Relaxed point defects in CdGa4As4S (R3m)

Each is one defect in a periodic cell, named by the atoms that it adds and removes. Nearby atoms may have rearranged, and its site needn't be the most stable one. Unless it was free, the lattice is the bulk crystal's, which may come from another functional.

Ga in place of one As atom (As27Cd7Ga29S7, charge -1, atomic moments summing to 0.6 μB), relaxed in r2SCAN+rVV10:
70
Lattice="-8.0071 -6.9344 0 2.0018 -10.4015 0 0 -2.3115 16.5277" pbc="T T T"
As -6.018 -17.331 2.509
As -4.011 -13.866 2.511
As -6.015 -10.391 2.522
As -2.02 -10.402 2.525
As -4.008 -6.93 2.513
As -0.01 -6.938 2.512
As -2.005 -3.462 2.494
Ga -6.001 -15.029 3.318
Ga -4.009 -11.567 3.321
Ga 0 -11.562 3.314
Ga -6.004 -8.086 3.317
Ga -2.004 -8.092 3.318
Ga -3.992 -4.621 3.308
Ga 0.002 -4.633 3.306
As -6.012 -15.024 5.769
As -4.014 -11.555 5.773
As -0.009 -11.555 5.766
As -6.017 -8.085 5.765
As -2.015 -8.087 5.765
As -4 -4.614 5.759
As -0.007 -4.632 5.756
Ga -3.986 -16.178 6.566
Ga -6.002 -12.719 6.578
Ga -2.001 -12.716 6.579
Ga -4.007 -9.247 6.576
Ga -0.007 -9.244 6.57
Ga -1.996 -5.782 6.579
Ga 0.002 -2.329 6.56
As -4.014 -16.194 8.998
As -6.008 -12.712 9.031
As -2.009 -12.721 9.034
As -0.002 -9.25 9.004
As -4.016 -9.246 9.028
As -2.005 -5.776 9.034
As -0.001 -2.305 8.99
Ga -4.003 -13.902 9.831
Ga -6.016 -10.399 9.844
Ga -1.995 -10.403 9.827
Ga 0.009 -6.951 9.834
Ga -4.006 -6.935 9.838
Ga -1.978 -3.462 9.832
Ga -6.008 -17.349 9.88
Ga -5.978 -17.358 12.249
As -4.025 -13.918 12.292
As -0.001 -13.811 12.292
As -5.996 -10.384 12.301
As -2.033 -10.415 12.286
As -3.973 -6.948 12.295
As 0.019 -6.917 12.294
Ga -1.984 -15.033 13.049
Ga -1.974 -8.093 13.049
Ga -0.003 -4.59 13.049
Ga -6.04 -15.095 13.13
Ga -4.025 -11.594 13.054
Ga 0.021 -11.459 13.105
Ga -6.04 -8.026 13.089
S -6 -14.979 15.437
S -2.006 -15.04 15.361
S -4.002 -11.568 15.362
S -0.043 -11.576 15.421
S -5.947 -8.119 15.417
S -1.972 -8.09 15.362
S -0.008 -4.597 15.361
Cd -5.996 -19.616 16.447
Cd -1.996 -5.779 16.437
Cd -4.007 -16.205 16.453
Cd -2.033 -12.752 16.477
Cd -6.019 -12.66 16.474
Cd -3.947 -9.265 16.464
Cd 0.018 -9.26 16.458

Ga in place of one Cd atom (As28Cd6Ga29S7, charge +1), relaxed in r2SCAN+rVV10:
70
Lattice="-8.0071 -6.9344 0 2.0018 -10.4015 0 0 -2.3115 16.5277" pbc="T T T"
As -6.017 -17.334 2.342
As -4.004 -13.864 2.515
As -6.02 -10.413 2.51
As -2.028 -10.394 2.511
As -4.007 -6.925 2.517
As -0.02 -6.928 2.516
As -2.011 -3.473 2.519
Ga -6.005 -15.021 3.263
Ga -4.009 -11.564 3.324
Ga -0.014 -11.56 3.261
Ga -5.996 -8.104 3.264
Ga -2.002 -8.096 3.322
Ga -4 -4.627 3.327
Ga -0.002 -4.627 3.328
As -6.015 -15.043 5.733
As 0.011 -11.538 5.732
As -6.029 -8.077 5.735
As -4.01 -11.556 5.775
As -2.013 -8.089 5.774
As -4.007 -4.617 5.778
As -0.01 -4.627 5.78
Ga -4.001 -16.183 6.565
Ga -6.001 -12.733 6.557
Ga -1.982 -12.706 6.557
Ga -4.012 -9.244 6.564
Ga 0.002 -9.245 6.572
Ga -2.001 -5.789 6.586
Ga 0.003 -2.312 6.564
As -4.011 -16.182 9.026
As -6.01 -12.72 9.021
As -1.995 -12.706 9.023
As -4.008 -9.246 9.033
As -0.005 -9.228 9.04
As 0 -2.308 9.025
As -2.017 -5.787 9.051
Ga -6.004 -17.339 9.822
Ga -3.991 -13.871 9.815
Ga -5.997 -10.412 9.817
Ga -1.986 -10.407 9.84
Ga -1.992 -3.474 9.821
Ga -4.016 -6.949 9.854
Ga 0.008 -6.922 9.857
As -6.01 -17.324 12.292
As -4 -13.865 12.278
As -5.996 -10.405 12.29
As -1.977 -10.404 12.318
As -4.027 -6.955 12.33
As -0.004 -6.903 12.333
As -2.014 -3.472 12.292
Ga -5.994 -15.015 13.071
Ga -2.005 -15.042 13.073
Ga -3.977 -11.566 13.068
Ga 0.041 -11.582 13.088
Ga -6.037 -8.116 13.091
Ga -1.991 -8.093 13.083
Ga 0.01 -4.581 13.092
S -2.023 -15.056 15.374
S -6.025 -14.993 15.372
S -3.967 -11.544 15.371
S -2.003 -8.084 15.386
S 0.132 -11.638 15.455
S -6.154 -8.172 15.456
S 0.002 -4.461 15.456
Ga -0.004 -2.311 16.396
Cd -4.044 -16.172 16.474
Cd -1.997 -12.75 16.47
Cd -5.972 -12.686 16.468
Cd -4.003 -9.246 16.477
Cd 0.004 -9.242 16.475
Cd -2.009 -5.773 16.479

S in place of one As atom (As63Cd16Ga64S17, charge +1), relaxed in r2SCAN+rVV10:
160
Lattice="-16.0142 0 0 -8.0071 -13.8687 0 -8.0071 4.6229 16.5277" pbc="T T T"
As -22.022 -10.423 2.491
As -18.017 -10.4 2.506
As -14.02 -10.403 2.506
As -10.019 -10.42 2.493
As -20.02 -6.934 2.504
As -16.018 -6.943 2.505
As -12.018 -6.936 2.505
As -8.009 -6.936 2.504
As -17.995 -3.461 2.491
As -14.038 -3.466 2.492
As -10.012 -3.471 2.503
As -6.007 -3.47 2.504
S -16.012 -0.001 2.534
As -12.025 0.021 2.491
As -8.014 0.001 2.504
As -3.995 0.013 2.492
Ga -16.02 -11.559 3.316
Ga -12.027 -11.553 3.321
Ga -24.028 -11.525 3.32
Ga -20.012 -11.544 3.324
Ga -22.03 -8.091 3.309
Ga -18.022 -8.088 3.317
Ga -14.016 -8.093 3.317
Ga -10.007 -8.088 3.31
Ga -20.021 -4.614 3.31
Ga -16.018 -4.641 3.324
Ga -12.01 -4.616 3.311
Ga -8.011 -4.625 3.315
Ga -18.049 -1.173 3.321
Ga -13.974 -1.178 3.322
Ga -10.018 -1.164 3.309
Ga -6.009 -1.165 3.31
As -24.023 -11.577 5.762
As -20.016 -11.552 5.772
As -16.018 -11.556 5.769
As -12.018 -11.554 5.771
As -22.026 -8.089 5.76
As -18.019 -8.086 5.77
As -14.014 -8.09 5.77
As -10.012 -8.089 5.76
As -20.02 -4.619 5.761
As -16.015 -4.626 5.773
As -12.012 -4.62 5.761
As -8.01 -4.622 5.768
As -10.014 -1.154 5.76
As -6.007 -1.154 5.761
As -17.999 -1.144 5.763
As -14.033 -1.143 5.761
Ga -24.027 -9.243 6.553
Ga -20.023 -9.237 6.566
Ga -16.018 -9.243 6.568
Ga -12.013 -9.241 6.57
Ga -22.023 -5.776 6.565
Ga -18.023 -5.775 6.569
Ga -14.009 -5.778 6.568
Ga -10.012 -5.777 6.566
Ga -20.022 -2.308 6.554
Ga -16.016 -2.321 6.575
Ga -12.014 -2.309 6.552
Ga -8.011 -2.308 6.563
Ga -18.029 1.164 6.572
Ga -14.004 1.164 6.572
Ga -10.01 1.155 6.57
Ga -6.012 1.156 6.568
As -24.016 -9.251 9.008
As -20.01 -9.247 9.02
As -16.01 -9.248 9.022
As -12.009 -9.248 9.023
As -22.011 -5.782 9.02
As -18.01 -5.782 9.022
As -14.008 -5.783 9.022
As -10.007 -5.782 9.021
As -20.011 -2.311 9.009
As -16.01 -2.314 9.023
As -12.008 -2.312 9.007
As -8.003 -2.309 9.017
As -18.012 1.154 9.02
As -14.007 1.155 9.021
As -10.003 1.156 9.023
As -6.004 1.155 9.022
Ga -26.018 -10.401 9.817
Ga -22.014 -10.4 9.818
Ga -18.009 -10.402 9.828
Ga -14.01 -10.403 9.827
Ga -24.016 -6.937 9.813
Ga -20.009 -6.938 9.828
Ga -16.009 -6.939 9.827
Ga -12.009 -6.938 9.829
Ga -22.015 -3.468 9.813
Ga -18.014 -3.47 9.819
Ga -14.005 -3.47 9.817
Ga -10.005 -3.468 9.813
Ga -20.016 -0.003 9.817
Ga -16.009 -0.001 9.821
Ga -12.004 -0.004 9.817
Ga -8.003 0.002 9.83
As -26.016 -10.401 12.272
As -22.016 -10.403 12.273
As -18.01 -10.401 12.29
As -14.009 -10.401 12.289
As -24.016 -6.938 12.269
As -20.008 -6.937 12.29
As -16.01 -6.937 12.289
As -12.012 -6.938 12.29
As -22.013 -3.466 12.269
As -18.012 -3.466 12.274
As -14.007 -3.467 12.272
As -10.006 -3.467 12.269
As -20.012 -0.001 12.272
As -16.01 0 12.276
As -12.008 -0.003 12.272
As -8.003 0.007 12.291
Ga -24.017 -4.623 13.047
Ga -26.018 -8.09 13.059
Ga -22.017 -8.091 13.058
Ga -18.006 -8.094 13.085
Ga -14.016 -8.095 13.083
Ga -20.014 -4.62 13.059
Ga -16.01 -4.619 13.056
Ga -12.007 -4.621 13.058
Ga -22.014 -1.155 13.058
Ga -18.012 -1.154 13.061
Ga -14.01 -1.156 13.061
Ga -10.007 -1.157 13.058
Ga -20.009 2.31 13.055
Ga -16.01 2.312 13.061
Ga -12.01 2.308 13.056
Ga -8.003 2.322 13.084
S -24.021 -4.62 15.347
S -30.035 -8.092 15.402
S -26.017 -8.081 15.358
S -22.025 -8.084 15.357
S -18.009 -8.094 15.404
S -28.019 -4.617 15.357
S -20.026 -4.618 15.358
S -16.016 -4.615 15.356
S -26.022 -1.161 15.357
S -22.02 -1.159 15.357
S -18.018 -1.154 15.359
S -14.012 -1.156 15.359
S -24.02 2.325 15.404
S -20.011 2.313 15.356
S -16.013 2.316 15.358
S -12.016 2.308 15.356
Cd -20.043 -9.255 16.437
Cd -28.003 -9.25 16.436
Cd -18.023 -5.755 16.438
Cd -14.01 -5.753 16.436
Cd -24.022 -2.317 16.45
Cd -16.016 -2.304 16.449
Cd -22.001 1.143 16.436
Cd -10.025 1.142 16.436
Cd -18.011 1.154 16.448
Cd -14.019 1.152 16.449
Cd -24.023 -9.245 16.451
Cd -16.014 -9.242 16.464
Cd -26.018 -5.772 16.45
Cd -22.027 -5.775 16.45
Cd -20.018 -2.309 16.451
Cd -12.012 -2.309 16.451

As in place of one Ga atom (As65Cd16Ga63S16, charge +2), relaxed in r2SCAN+rVV10:
160
Lattice="-16.0142 0 0 -8.0071 -13.8687 0 -8.0071 4.6229 16.5277" pbc="T T T"
As -22.034 -10.403 2.514
As -18.015 -10.399 2.515
As -14.017 -10.402 2.514
As -10.005 -10.404 2.516
As -8.001 -6.965 2.53
As -19.996 -6.948 2.508
As -16.012 -6.94 2.515
As -12.027 -6.946 2.509
As -18.03 -3.464 2.515
As -14.011 -3.464 2.517
As -5.993 -3.46 2.53
As -10.035 -3.447 2.53
As -16.022 -0.004 2.52
As -12.023 -0.009 2.513
As -8.014 0.026 2.509
As -4.01 -0.017 2.514
Ga -24.026 -11.566 3.336
Ga -12.025 -11.557 3.326
Ga -20.006 -11.548 3.331
Ga -16.015 -11.535 3.337
Ga -17.996 -8.099 3.336
Ga -14.025 -8.103 3.336
Ga -16.018 -4.639 3.328
As -8.015 -4.627 3.336
Ga -18.019 -1.159 3.336
Ga -14.023 -1.158 3.336
Ga -21.947 -8.109 3.37
Ga -10.07 -8.108 3.365
Ga -19.976 -4.675 3.366
Ga -12.057 -4.672 3.365
Ga -9.996 -1.085 3.367
Ga -6.034 -1.095 3.364
As -24.026 -11.566 5.785
As -20.021 -11.558 5.781
As -12.013 -11.557 5.778
As -16.016 -11.549 5.787
As -22.015 -8.114 5.804
As -18.012 -8.09 5.786
As -14.017 -8.091 5.787
As -10.013 -8.112 5.8
As -20 -4.615 5.801
As -16.016 -4.62 5.779
As -12.031 -4.615 5.8
As -8.009 -4.622 5.81
As -18.015 -1.15 5.785
As -14.023 -1.15 5.785
As -10.029 -1.139 5.801
As -5.994 -1.14 5.799
Ga -24.022 -9.268 6.601
Ga -19.996 -9.257 6.597
Ga -12.029 -9.256 6.595
Ga -16.015 -9.242 6.599
Ga -21.963 -5.812 6.58
Ga -17.997 -5.787 6.595
Ga -14.031 -5.787 6.595
Ga -10.065 -5.813 6.581
Ga -20.005 -2.299 6.599
Ga -16.019 -2.312 6.588
Ga -12.031 -2.301 6.598
Ga -8.01 -2.245 6.58
Ga -18.023 1.158 6.589
Ga -14.014 1.159 6.589
Ga -10.009 1.179 6.596
Ga -6.007 1.178 6.596
As -24.019 -9.256 9.046
As -20.013 -9.249 9.044
As -12.013 -9.249 9.043
As -22.029 -5.772 9.03
As -18.011 -5.779 9.042
As -14.015 -5.781 9.042
As -9.996 -5.772 9.03
As -20.009 -2.305 9.045
As -16.014 -2.311 9.038
As -12.018 -2.307 9.044
As -8.006 -2.326 9.029
As -18.012 1.155 9.039
As -14.012 1.154 9.038
As -10.007 1.16 9.043
As -6.005 1.16 9.043
As -16.014 -9.245 9.052
Ga -26.027 -10.407 9.841
Ga -22.011 -10.407 9.842
Ga -24.019 -6.945 9.836
Ga -20.015 -6.935 9.828
Ga -12.008 -6.936 9.828
Ga -22.008 -3.462 9.836
Ga -18.008 -3.469 9.842
Ga -14.017 -3.471 9.841
Ga -10.017 -3.462 9.837
Ga -20.014 0.008 9.842
Ga -16.011 -0.002 9.839
Ga -12.009 0.006 9.841
Ga -8.005 -0.002 9.828
Ga -18.013 -10.401 9.856
Ga -14.013 -10.4 9.855
Ga -16.014 -6.934 9.854
As -26.024 -10.4 12.296
As -22.015 -10.401 12.296
As -18.017 -10.403 12.309
As -14.008 -10.402 12.308
As -24.02 -6.932 12.287
As -20.02 -6.932 12.283
As -16.014 -6.931 12.308
As -12.006 -6.931 12.284
As -22.02 -3.468 12.287
As -18.014 -3.469 12.296
As -14.012 -3.469 12.296
As -10.005 -3.468 12.288
As -20.017 0.003 12.296
As -16.012 0.001 12.297
As -12.007 0.002 12.295
As -8.005 -0.004 12.284
Ga -26.021 -8.087 13.068
Ga -22.019 -8.088 13.068
Ga -18.019 -8.088 13.078
Ga -14.007 -8.086 13.076
Ga -24.019 -4.623 13.071
Ga -20.018 -4.624 13.069
Ga -16.013 -4.617 13.086
Ga -12.007 -4.622 13.068
Ga -22.018 -1.157 13.069
Ga -18.015 -1.156 13.064
Ga -14.008 -1.157 13.063
Ga -10.005 -1.156 13.069
Ga -20.011 2.31 13.086
Ga -16.012 2.315 13.063
Ga -12.013 2.308 13.086
Ga -8.005 2.307 13.077
S -30.029 -8.085 15.376
S -26.029 -8.081 15.368
S -22.02 -8.083 15.367
S -18.021 -8.087 15.377
S -28.022 -4.625 15.367
S -24.022 -4.62 15.368
S -20.023 -4.626 15.368
S -16.017 -4.607 15.394
S -26.015 -1.153 15.368
S -22.025 -1.154 15.369
S -18.032 -1.161 15.377
S -13.996 -1.163 15.375
S -24.023 2.312 15.377
S -20.01 2.309 15.395
S -16.017 2.331 15.375
S -12.024 2.306 15.394
Cd -24.026 -9.218 16.449
Cd -16.015 -2.282 16.424
Cd -11.985 -2.322 16.449
Cd -17.998 1.145 16.423
Cd -14.039 1.143 16.423
Cd -28.027 -9.235 16.454
Cd -20.026 -9.239 16.456
Cd -16.018 -9.245 16.461
Cd -26.02 -5.774 16.459
Cd -22.027 -5.775 16.459
Cd -18.027 -5.779 16.458
Cd -14.008 -5.775 16.454
Cd -24.021 -2.316 16.46
Cd -20.042 -2.325 16.45
Cd -22.028 1.15 16.458
Cd -10.006 1.152 16.457
